Relaxed structures from a DFT study of interstitial C at the 1/2⟨110⟩ edge dislocation in Rh (Fm-3m)

They can include metastable forms and reference structures, such as a clean host or a free molecule. Learned potentials proposed many of the starting structures, and made any amorphous part.

The defect in the dipole's cell (CRh744), relaxed in PBEsol with the first 498 atoms held:
745
Lattice="41.6992 0 0 0.0692 26.1953 2.3156 0 0 9.2623" pbc="T T T"
Rh 16.78 1.034 0.742
Rh 14 1.176 0.719
Rh 38.925 1.153 0.724
Rh 0.006 1.285 0.7
Rh 11.214 1.309 0.691
Rh 2.791 1.379 0.671
Rh 5.601 1.407 0.656
Rh 8.422 1.389 0.664
Rh 22.491 7.32 0.716
Rh 25.157 7.276 0.715
Rh 27.825 7.275 0.715
Rh 30.493 7.317 0.715
Rh 19.832 7.403 0.717
Rh 33.156 7.396 0.716
Rh 17.188 7.516 0.725
Rh 35.806 7.503 0.72
Rh 38.43 7.634 0.739
Rh 22.314 0.795 0.788
Rh 19.55 0.901 0.766
Rh 14.578 7.658 0.751
Rh 12.017 7.824 0.811
Rh 41.007 7.792 0.788
Rh 1.848 7.905 0.868
Rh 4.384 7.889 0.949
Rh 9.481 7.899 0.9
Rh 6.939 7.875 0.963
Rh 7.033 3.547 1.344
Rh 12.718 3.399 1.441
Rh 1.308 3.503 1.411
Rh 9.903 3.521 1.391
Rh 4.162 3.551 1.354
Rh 23.738 2.932 1.529
Rh 20.998 3.008 1.517
Rh 18.252 3.119 1.499
Rh 37.447 3.234 1.481
Rh 15.493 3.253 1.474
Rh 40.213 3.371 1.452
Rh 21.224 9.548 1.485
Rh 23.859 9.484 1.477
Rh 26.498 9.463 1.474
Rh 18.597 9.649 1.496
Rh 15.987 9.783 1.515
Rh 37.022 9.764 1.509
Rh 13.395 9.936 1.548
Rh 39.62 9.91 1.537
Rh 18.775 16.253 1.508
Rh 16.181 16.405 1.539
Rh 0.509 10.043 1.577
Rh 3.093 10.103 1.615
Rh 5.663 10.103 1.632
Rh 8.229 10.099 1.623
Rh 10.809 10.058 1.59
Rh 13.569 16.535 1.557
Rh 0.388 16.619 1.567
Rh 10.941 16.633 1.568
Rh 3.026 16.684 1.574
Rh 5.665 16.708 1.577
Rh 8.304 16.691 1.575
Rh 5.607 5.671 1.94
Rh 2.731 5.662 2.002
Rh 8.459 5.662 1.965
Rh 11.401 5.601 2.108
Rh 16.992 5.339 2.244
Rh 35.967 5.327 2.25
Rh 14.24 5.472 2.208
Rh 38.702 5.452 2.223
Rh 41.498 5.583 2.156
Rh 22.575 11.704 2.241
Rh 20.159 18.365 2.249
Rh 7.062 25.436 2.25
Rh 22.426 5.138 2.272
Rh 25.132 5.09 2.277
Rh 27.836 5.09 2.277
Rh 30.541 5.136 2.273
Rh 19.714 5.225 2.262
Rh 33.25 5.219 2.264
Rh 19.958 11.789 2.258
Rh 17.351 11.916 2.278
Rh 14.754 12.065 2.305
Rh 12.157 12.201 2.336
Rh 40.862 12.181 2.328
Rh 17.592 18.531 2.305
Rh 14.976 18.669 2.328
Rh 1.667 18.846 2.336
Rh 12.33 18.779 2.334
Rh 4.334 18.893 2.336
Rh 7.002 18.897 2.336
Rh 9.669 18.858 2.336
Rh 18.145 25.012 2.33
Rh 15.367 25.154 2.306
Rh 12.598 25.284 2.283
Rh 40.458 25.262 2.287
Rh 1.52 25.368 2.266
Rh 4.286 25.429 2.251
Rh 9.834 25.385 2.261
Rh 1.765 12.274 2.36
Rh 4.365 12.309 2.383
Rh 6.959 12.308 2.386
Rh 9.555 12.281 2.368
Rh 20.931 24.876 2.357
Rh 15.391 1.105 3.046
Rh 12.607 1.247 3.021
Rh 40.314 1.221 3.028
Rh 1.398 1.339 3
Rh 4.191 1.401 2.976
Rh 7.014 1.404 2.972
Rh 9.82 1.358 2.991
Rh 23.824 7.293 3.031
Rh 26.491 7.27 3.03
Rh 29.16 7.291 3.031
Rh 21.16 7.357 3.032
Rh 31.826 7.352 3.031
Rh 34.484 7.447 3.033
Rh 18.507 7.456 3.035
Rh 15.878 7.583 3.05
Rh 37.122 7.566 3.042
Rh 21.312 13.932 3.018
Rh 20.932 0.843 3.093
Rh 18.166 0.966 3.069
Rh 13.291 7.742 3.093
Rh 39.725 7.71 3.074
Rh 0.58 7.864 3.14
Rh 18.713 14.05 3.051
Rh 16.117 14.2 3.079
Rh 13.514 14.338 3.102
Rh 0.423 14.427 3.116
Rh 10.9 14.44 3.12
Rh 3.044 14.491 3.131
Rh 5.663 14.512 3.139
Rh 8.281 14.496 3.134
Rh 16.527 20.783 3.133
Rh 13.798 20.905 3.111
Rh 0.26 20.987 3.099
Rh 11.084 21.003 3.098
Rh 2.967 21.057 3.092
Rh 5.671 21.086 3.089
Rh 8.376 21.067 3.091
Rh 3.115 7.908 3.229
Rh 10.748 7.88 3.169
Rh 19.302 20.645 3.183
Rh 5.66 7.875 3.282
Rh 8.213 7.888 3.255
Rh 2.727 3.541 3.696
Rh 5.598 3.55 3.658
Rh 8.47 3.543 3.677
Rh 11.318 3.47 3.736
Rh 25.108 2.911 3.847
Rh 22.369 2.965 3.84
Rh 19.627 3.06 3.824
Rh 16.875 3.184 3.803
Rh 36.07 3.17 3.808
Rh 14.108 3.325 3.774
Rh 38.828 3.302 3.783
Rh 41.604 3.441 3.75
Rh 22.541 9.511 3.796
Rh 25.179 9.468 3.791
Rh 27.818 9.467 3.79
Rh 19.909 9.594 3.805
Rh 17.29 9.713 3.82
Rh 35.717 9.698 3.815
Rh 38.323 9.835 3.837
Rh 14.689 9.859 3.846
Rh 20.069 16.18 3.804
Rh 17.48 16.331 3.841
Rh 1.567 23.199 3.843
Rh 9.782 23.215 3.841
Rh 4.304 23.256 3.836
Rh 7.043 23.263 3.835
Rh 12.102 10.006 3.884
Rh 40.914 9.983 3.872
Rh 1.802 10.084 3.913
Rh 4.38 10.106 3.942
Rh 6.945 10.101 3.946
Rh 9.517 10.087 3.924
Rh 14.877 16.474 3.865
Rh 12.256 16.589 3.879
Rh 1.706 16.656 3.886
Rh 4.346 16.701 3.892
Rh 6.985 16.704 3.892
Rh 9.623 16.667 3.887
Rh 18.038 22.864 3.904
Rh 15.274 23.003 3.876
Rh 12.524 23.124 3.856
Rh 9.921 5.642 4.338
Rh 4.181 5.672 4.271
Rh 7.027 5.668 4.258
Rh 1.252 5.631 4.398
Rh 15.623 5.404 4.545
Rh 12.839 5.542 4.488
Rh 40.089 5.519 4.515
Rh 23.779 5.109 4.591
Rh 26.484 5.084 4.593
Rh 29.188 5.107 4.591
Rh 21.071 5.178 4.583
Rh 31.895 5.173 4.585
Rh 18.355 5.279 4.57
Rh 34.607 5.27 4.573
Rh 37.33 5.388 4.554
Rh 21.266 11.741 4.565
Rh 23.885 11.679 4.55
Rh 18.653 11.848 4.583
Rh 16.052 11.989 4.606
Rh 13.456 12.138 4.636
Rh 39.562 12.115 4.629
Rh 18.882 18.449 4.597
Rh 16.289 18.604 4.635
Rh 13.655 18.728 4.648
Rh 16.755 25.083 4.633
Rh 13.981 25.221 4.61
Rh 0.14 25.319 4.592
Rh 11.216 25.34 4.587
Rh 2.901 25.405 4.573
Rh 5.673 25.44 4.565
Rh 8.449 25.417 4.569
Rh 0.464 12.235 4.659
Rh 10.856 12.248 4.668
Rh 3.066 12.298 4.689
Rh 5.662 12.311 4.703
Rh 8.256 12.3 4.695
Rh 0.334 18.808 4.651
Rh 11.001 18.823 4.651
Rh 3 18.874 4.652
Rh 5.669 18.9 4.652
Rh 8.336 18.883 4.652
Rh 19.538 24.941 4.658
Rh 0.006 1.285 5.331
Rh 11.214 1.309 5.322
Rh 2.791 1.379 5.302
Rh 5.601 1.407 5.287
Rh 8.422 1.389 5.295
Rh 22.491 7.32 5.347
Rh 25.157 7.276 5.346
Rh 27.825 7.275 5.346
Rh 30.493 7.317 5.347
Rh 19.832 7.403 5.348
Rh 33.156 7.396 5.347
Rh 20.012 13.984 5.35
Rh 22.314 0.795 5.419
Rh 19.55 0.901 5.397
Rh 16.78 1.034 5.373
Rh 14 1.176 5.35
Rh 38.925 1.153 5.355
Rh 17.188 7.516 5.356
Rh 35.806 7.503 5.351
Rh 38.43 7.634 5.37
Rh 14.578 7.658 5.382
Rh 12.017 7.824 5.443
Rh 41.007 7.792 5.419
Rh 17.415 14.124 5.381
Rh 14.817 14.272 5.407
Rh 12.208 14.394 5.427
Rh 40.813 14.378 5.423
Rh 1.733 14.465 5.44
Rh 9.59 14.474 5.443
Rh 15.16 20.847 5.436
Rh 1.614 21.026 5.41
Rh 9.729 21.04 5.409
Rh 12.44 20.958 5.419
Rh 4.32 21.077 5.406
Rh 7.023 21.083 5.405
Rh 1.848 7.905 5.5
Rh 9.481 7.899 5.531
Rh 4.354 14.506 5.452
Rh 6.972 14.509 5.454
Rh 17.906 20.715 5.468
Rh 4.384 7.889 5.58
Rh 6.939 7.875 5.594
Rh 1.308 3.503 6.042
Rh 7.033 3.547 5.975
Rh 9.903 3.521 6.022
Rh 4.162 3.551 5.985
Rh 20.998 3.008 6.148
Rh 18.252 3.119 6.13
Rh 37.447 3.234 6.112
Rh 15.493 3.252 6.105
Rh 12.718 3.399 6.072
Rh 40.213 3.371 6.083
Rh 21.224 9.548 6.116
Rh 23.859 9.484 6.108
Rh 26.498 9.463 6.105
Rh 18.597 9.649 6.127
Rh 15.987 9.783 6.147
Rh 37.022 9.764 6.14
Rh 18.775 16.253 6.139
Rh 5.673 23.266 6.15
Rh 23.738 2.932 6.16
Rh 13.395 9.936 6.179
Rh 39.62 9.91 6.169
Rh 0.509 10.043 6.208
Rh 3.093 10.103 6.246
Rh 10.809 10.058 6.221
Rh 16.181 16.405 6.17
Rh 13.569 16.535 6.188
Rh 0.388 16.619 6.198
Rh 10.941 16.633 6.199
Rh 3.026 16.684 6.205
Rh 5.665 16.708 6.208
Rh 8.304 16.691 6.206
Rh 19.427 22.79 6.237
Rh 16.654 22.935 6.205
Rh 13.897 23.066 6.181
Rh 0.198 23.155 6.166
Rh 2.935 23.233 6.154
Rh 8.413 23.245 6.153
Rh 11.152 23.174 6.163
Rh 5.663 10.103 6.263
Rh 8.229 10.099 6.254
Rh 2.731 5.662 6.633
Rh 5.607 5.671 6.571
Rh 8.459 5.662 6.597
Rh 11.401 5.601 6.739
Rh 14.24 5.472 6.839
Rh 41.498 5.583 6.787
Rh 22.426 5.138 6.903
Rh 25.132 5.09 6.908
Rh 27.836 5.09 6.908
Rh 30.541 5.136 6.904
Rh 19.714 5.225 6.893
Rh 33.25 5.219 6.895
Rh 16.992 5.339 6.875
Rh 35.967 5.327 6.881
Rh 38.702 5.452 6.854
Rh 22.575 11.704 6.872
Rh 19.958 11.789 6.889
Rh 17.351 11.916 6.909
Rh 14.754 12.065 6.936
Rh 20.159 18.365 6.88
Rh 17.592 18.531 6.936
Rh 15.367 25.154 6.937
Rh 12.598 25.284 6.914
Rh 40.458 25.262 6.919
Rh 1.52 25.368 6.897
Rh 4.286 25.429 6.883
Rh 7.062 25.436 6.881
Rh 9.834 25.385 6.892
Rh 12.157 12.201 6.967
Rh 40.862 12.181 6.959
Rh 1.765 12.274 6.991
Rh 4.365 12.309 7.014
Rh 6.959 12.308 7.017
Rh 9.555 12.281 6.999
Rh 14.976 18.669 6.959
Rh 1.667 18.846 6.967
Rh 12.33 18.779 6.965
Rh 4.334 18.893 6.967
Rh 7.002 18.897 6.967
Rh 9.669 18.858 6.967
Rh 20.931 24.876 6.988
Rh 18.145 25.012 6.961
Rh 1.398 1.339 7.631
Rh 4.191 1.401 7.607
Rh 7.014 1.404 7.603
Rh 9.82 1.358 7.622
Rh 21.312 13.932 7.649
Rh 20.932 0.843 7.724
Rh 18.166 0.966 7.7
Rh 15.391 1.105 7.677
Rh 12.607 1.247 7.652
Rh 40.314 1.221 7.659
Rh 23.824 7.293 7.662
Rh 26.491 7.27 7.661
Rh 29.16 7.291 7.662
Rh 21.16 7.357 7.663
Rh 31.826 7.352 7.662
Rh 34.484 7.447 7.663
Rh 18.507 7.456 7.666
Rh 15.878 7.583 7.681
Rh 37.122 7.566 7.673
Rh 13.291 7.742 7.723
Rh 39.725 7.71 7.705
Rh 18.713 14.05 7.682
Rh 16.117 14.2 7.711
Rh 13.514 14.338 7.733
Rh 0.423 14.427 7.747
Rh 13.798 20.905 7.742
Rh 0.26 20.987 7.73
Rh 11.084 21.003 7.729
Rh 2.967 21.057 7.723
Rh 5.671 21.086 7.721
Rh 8.376 21.067 7.722
Rh 0.58 7.864 7.771
Rh 10.748 7.88 7.8
Rh 10.9 14.44 7.751
Rh 3.044 14.491 7.762
Rh 5.663 14.512 7.77
Rh 8.281 14.496 7.765
Rh 19.302 20.645 7.814
Rh 16.527 20.783 7.764
Rh 3.115 7.909 7.86
Rh 5.66 7.875 7.913
Rh 8.213 7.888 7.885
Rh 2.727 3.541 8.327
Rh 5.598 3.55 8.288
Rh 8.47 3.543 8.308
Rh 16.874 3.183 8.434
Rh 36.07 3.17 8.439
Rh 14.108 3.325 8.405
Rh 38.828 3.302 8.414
Rh 41.604 3.441 8.381
Rh 11.318 3.469 8.366
Rh 22.541 9.511 8.427
Rh 25.179 9.468 8.421
Rh 27.818 9.467 8.421
Rh 19.909 9.594 8.436
Rh 35.717 9.698 8.446
Rh 20.069 16.18 8.434
Rh 25.108 2.911 8.478
Rh 22.369 2.965 8.471
Rh 19.627 3.06 8.455
Rh 17.29 9.713 8.451
Rh 38.323 9.835 8.468
Rh 14.689 9.859 8.477
Rh 12.102 10.006 8.515
Rh 40.914 9.983 8.503
Rh 1.802 10.084 8.544
Rh 17.48 16.331 8.471
Rh 14.877 16.474 8.496
Rh 12.256 16.589 8.51
Rh 1.706 16.656 8.517
Rh 4.346 16.701 8.523
Rh 6.985 16.704 8.523
Rh 9.623 16.667 8.518
Rh 18.038 22.864 8.535
Rh 15.274 23.003 8.507
Rh 12.524 23.124 8.487
Rh 1.567 23.199 8.474
Rh 9.782 23.215 8.472
Rh 4.304 23.256 8.467
Rh 7.043 23.263 8.466
Rh 4.38 10.106 8.573
Rh 6.945 10.101 8.577
Rh 9.517 10.087 8.555
Rh 4.181 5.672 8.902
Rh 7.027 5.668 8.889
Rh 1.251 5.631 9.029
Rh 9.921 5.642 8.969
Rh 12.839 5.542 9.119
Rh 40.089 5.519 9.145
Rh 23.779 5.109 9.221
Rh 26.484 5.084 9.224
Rh 29.188 5.107 9.222
Rh 21.071 5.178 9.214
Rh 31.895 5.173 9.216
Rh 18.355 5.279 9.201
Rh 34.607 5.27 9.204
Rh 15.623 5.404 9.176
Rh 37.33 5.388 9.185
Rh 21.266 11.741 9.196
Rh 23.885 11.679 9.181
Rh 18.653 11.848 9.214
Rh 16.052 11.989 9.237
Rh 18.882 18.449 9.228
Rh 13.981 25.221 9.241
Rh 0.14 25.319 9.223
Rh 11.216 25.34 9.218
Rh 2.901 25.405 9.204
Rh 5.673 25.44 9.196
Rh 8.449 25.417 9.2
Rh 13.456 12.138 9.266
Rh 39.562 12.115 9.259
Rh 0.464 12.235 9.29
Rh 10.856 12.248 9.299
Rh 3.066 12.298 9.32
Rh 5.662 12.311 9.334
Rh 8.256 12.3 9.326
Rh 16.289 18.604 9.266
Rh 13.655 18.728 9.279
Rh 0.334 18.808 9.282
Rh 11.001 18.823 9.282
Rh 3 18.874 9.282
Rh 5.669 18.9 9.283
Rh 8.336 18.883 9.282
Rh 19.538 24.941 9.289
Rh 16.755 25.083 9.264
Rh 20.012 13.984 9.981
Rh 17.415 14.124 10.012
Rh 14.817 14.272 10.038
Rh 1.614 21.026 10.041
Rh 9.729 21.04 10.04
Rh 12.44 20.958 10.05
Rh 4.32 21.078 10.036
Rh 7.023 21.083 10.036
Rh 12.208 14.394 10.057
Rh 40.813 14.378 10.054
Rh 1.733 14.465 10.071
Rh 4.354 14.506 10.083
Rh 6.972 14.509 10.085
Rh 9.59 14.474 10.074
Rh 17.906 20.715 10.099
Rh 15.16 20.847 10.066
Rh 16.654 22.935 10.836
Rh 13.897 23.066 10.812
Rh 0.198 23.155 10.796
Rh 2.935 23.233 10.785
Rh 8.413 23.245 10.784
Rh 11.152 23.174 10.794
Rh 5.673 23.266 10.781
Rh 19.427 22.79 10.867
Rh 36.159 1.027 0.744
Rh 25.08 0.743 0.799
Rh 27.863 0.733 0.793
Rh 30.629 0.79 0.778
Rh 33.39 0.896 0.759
Rh 29.068 16.035 1.436
Rh 23.937 16.067 1.435
Rh 26.501 16.054 1.427
Rh 26.478 2.904 1.53
Rh 29.216 2.929 1.525
Rh 31.953 3.004 1.514
Rh 34.696 3.111 1.5
Rh 29.138 9.478 1.479
Rh 31.778 9.538 1.486
Rh 34.408 9.637 1.493
Rh 21.359 16.122 1.468
Rh 31.663 16.08 1.486
Rh 34.247 16.246 1.516
Rh 36.845 16.389 1.544
Rh 39.458 16.517 1.559
Rh 25.221 18.282 2.1
Rh 27.751 18.273 2.109
Rh 25.193 11.66 2.231
Rh 27.811 11.656 2.233
Rh 30.433 11.692 2.246
Rh 30.271 18.17 2.238
Rh 22.689 18.268 2.168
Rh 33.054 11.775 2.262
Rh 35.663 11.901 2.278
Rh 38.263 12.043 2.3
Rh 32.87 18.36 2.287
Rh 35.438 18.522 2.315
Rh 38.061 18.651 2.331
Rh 40.708 18.761 2.335
Rh 32.143 24.871 2.342
Rh 34.939 25.016 2.325
Rh 37.701 25.141 2.306
Rh 23.715 24.793 2.383
Rh 26.514 24.777 2.395
Rh 29.351 24.777 2.37
Rh 37.542 1.09 3.05
Rh 23.911 13.871 2.992
Rh 26.504 13.851 2.985
Rh 29.099 13.855 3
Rh 31.705 13.912 3.03
Rh 26.474 0.729 3.113
Rh 23.695 0.763 3.112
Rh 29.246 0.755 3.103
Rh 32.009 0.84 3.083
Rh 34.772 0.958 3.066
Rh 34.306 14.04 3.057
Rh 36.904 14.183 3.08
Rh 39.508 14.319 3.099
Rh 36.554 20.77 3.121
Rh 39.259 20.887 3.108
Rh 33.829 20.65 3.172
Rh 22.191 20.537 3.319
Rh 30.914 20.536 3.289
Rh 25.085 20.501 3.414
Rh 27.898 20.495 3.428
Rh 25.224 16.061 3.744
Rh 27.791 16.052 3.747
Rh 27.847 2.91 3.844
Rh 30.584 2.962 3.836
Rh 33.323 3.054 3.823
Rh 30.458 9.503 3.798
Rh 33.094 9.584 3.805
Rh 30.373 16.039 3.8
Rh 22.651 16.085 3.765
Rh 32.954 16.173 3.816
Rh 35.544 16.319 3.849
Rh 38.149 16.456 3.868
Rh 40.771 16.572 3.879
Rh 20.82 22.719 3.94
Rh 32.25 22.717 3.922
Rh 35.043 22.866 3.897
Rh 37.792 22.99 3.874
Rh 40.532 23.105 3.857
Rh 23.653 22.635 3.997
Rh 26.505 22.629 4.022
Rh 29.398 22.613 3.972
Rh 23.958 18.27 4.442
Rh 26.502 18.284 4.414
Rh 26.503 11.655 4.546
Rh 29.046 18.248 4.471
Rh 21.427 18.3 4.526
Rh 29.122 11.668 4.555
Rh 31.744 11.727 4.57
Rh 34.359 11.836 4.585
Rh 36.964 11.971 4.604
Rh 31.59 18.27 4.577
Rh 34.139 18.451 4.612
Rh 36.745 18.589 4.641
Rh 39.381 18.709 4.649
Rh 33.535 24.938 4.646
Rh 36.318 25.077 4.631
Rh 39.081 25.203 4.613
Rh 22.32 24.826 4.687
Rh 25.114 24.776 4.709
Rh 27.948 24.762 4.698
Rh 30.745 24.816 4.671
Rh 22.612 13.894 5.319
Rh 25.209 13.859 5.301
Rh 27.803 13.853 5.305
Rh 30.403 13.872 5.336
Rh 25.083 0.739 5.428
Rh 27.86 0.736 5.425
Rh 30.628 0.792 5.408
Rh 33.39 0.896 5.389
Rh 36.155 1.022 5.373
Rh 33.007 13.974 5.358
Rh 35.605 14.113 5.384
Rh 38.205 14.252 5.405
Rh 35.182 20.708 5.447
Rh 37.902 20.83 5.429
Rh 40.609 20.939 5.418
Rh 32.378 20.568 5.52
Rh 20.723 20.582 5.551
Rh 23.657 20.509 5.7
Rh 26.507 20.5 5.737
Rh 29.39 20.499 5.689
Rh 31.953 3.003 6.146
Rh 34.696 3.111 6.131
Rh 29.138 9.478 6.11
Rh 31.777 9.538 6.117
Rh 34.408 9.638 6.125
Rh 21.36 16.122 6.099
Rh 23.939 16.068 6.066
Rh 26.506 16.059 6.059
Rh 29.074 16.055 6.081
Rh 31.66 16.107 6.121
Rh 26.478 2.904 6.161
Rh 29.216 2.929 6.157
Rh 34.247 16.246 6.15
Rh 36.845 16.39 6.175
Rh 39.458 16.517 6.19
Rh 33.65 22.791 6.216
Rh 36.415 22.927 6.199
Rh 39.161 23.049 6.18
Rh 25.083 22.626 6.331
Rh 27.959 22.615 6.317
Rh 22.229 22.661 6.281
Rh 30.839 22.651 6.256
Rh 25.228 18.285 6.73
Rh 27.777 18.278 6.74
Rh 22.693 18.269 6.798
Rh 30.316 18.264 6.823
Rh 25.193 11.66 6.862
Rh 27.812 11.658 6.864
Rh 30.433 11.692 6.879
Rh 33.053 11.776 6.893
Rh 35.662 11.903 6.91
Rh 38.263 12.042 6.931
Rh 32.858 18.363 6.908
Rh 35.44 18.523 6.941
Rh 37.699 25.139 6.937
Rh 38.062 18.651 6.96
Rh 40.707 18.761 6.965
Rh 23.716 24.79 7.014
Rh 26.533 24.764 7.02
Rh 29.349 24.781 7.002
Rh 32.142 24.876 6.968
Rh 34.928 25.006 6.952
Rh 23.911 13.871 7.623
Rh 26.505 13.852 7.615
Rh 29.102 13.862 7.631
Rh 26.47 0.733 7.744
Rh 23.696 0.763 7.741
Rh 29.247 0.755 7.733
Rh 32.009 0.838 7.715
Rh 34.774 0.96 7.697
Rh 37.541 1.089 7.679
Rh 31.706 13.921 7.66
Rh 34.307 14.037 7.686
Rh 36.905 14.183 7.711
Rh 39.508 14.317 7.73
Rh 36.554 20.77 7.748
Rh 39.259 20.887 7.738
Rh 33.831 20.633 7.755
Rh 22.187 20.537 7.946
Rh 30.876 20.558 7.903
Rh 25.085 20.502 8.044
Rh 27.91 20.498 8.033
Rh 30.458 9.503 8.429
Rh 33.094 9.583 8.435
Rh 27.784 16.049 8.379
Rh 22.65 16.085 8.396
Rh 25.221 16.062 8.374
Rh 30.371 16.077 8.412
Rh 27.847 2.91 8.475
Rh 30.584 2.961 8.468
Rh 33.323 3.054 8.454
Rh 32.956 16.167 8.453
Rh 35.545 16.319 8.478
Rh 38.15 16.456 8.499
Rh 40.771 16.571 8.51
Rh 32.252 22.74 8.532
Rh 35.036 22.86 8.524
Rh 37.791 22.99 8.504
Rh 40.532 23.106 8.487
Rh 23.648 22.633 8.625
Rh 26.517 22.625 8.648
Rh 29.383 22.635 8.606
Rh 20.82 22.72 8.571
Rh 26.495 18.289 9.042
Rh 29.023 18.236 9.067
Rh 23.954 18.271 9.074
Rh 26.501 11.652 9.176
Rh 29.122 11.667 9.186
Rh 31.744 11.728 9.201
Rh 34.36 11.834 9.216
Rh 36.964 11.971 9.236
Rh 21.424 18.3 9.157
Rh 31.571 18.322 9.177
Rh 34.155 18.442 9.237
Rh 39.081 25.203 9.243
Rh 36.751 18.59 9.271
Rh 39.383 18.708 9.28
Rh 22.32 24.826 9.318
Rh 25.118 24.773 9.334
Rh 27.94 24.769 9.333
Rh 30.748 24.819 9.3
Rh 33.542 24.944 9.277
Rh 36.317 25.075 9.26
Rh 27.798 13.845 9.934
Rh 22.611 13.894 9.95
Rh 25.207 13.857 9.931
Rh 30.401 13.878 9.958
Rh 33.007 13.969 9.988
Rh 35.604 14.112 10.015
Rh 38.205 14.253 10.037
Rh 40.615 20.94 10.049
Rh 32.574 20.643 10.06
Rh 35.241 20.699 10.08
Rh 37.923 20.831 10.059
Rh 20.725 20.584 10.184
Rh 23.637 20.511 10.328
Rh 29.261 20.532 10.3
Rh 26.466 20.501 10.369
C 31.003 19.758 10.66
Rh 36.424 22.93 10.829
Rh 39.165 23.05 10.812
Rh 22.226 22.665 10.914
Rh 30.841 22.671 10.876
Rh 33.674 22.814 10.868
Rh 25.07 22.63 10.958
Rh 27.911 22.644 10.974
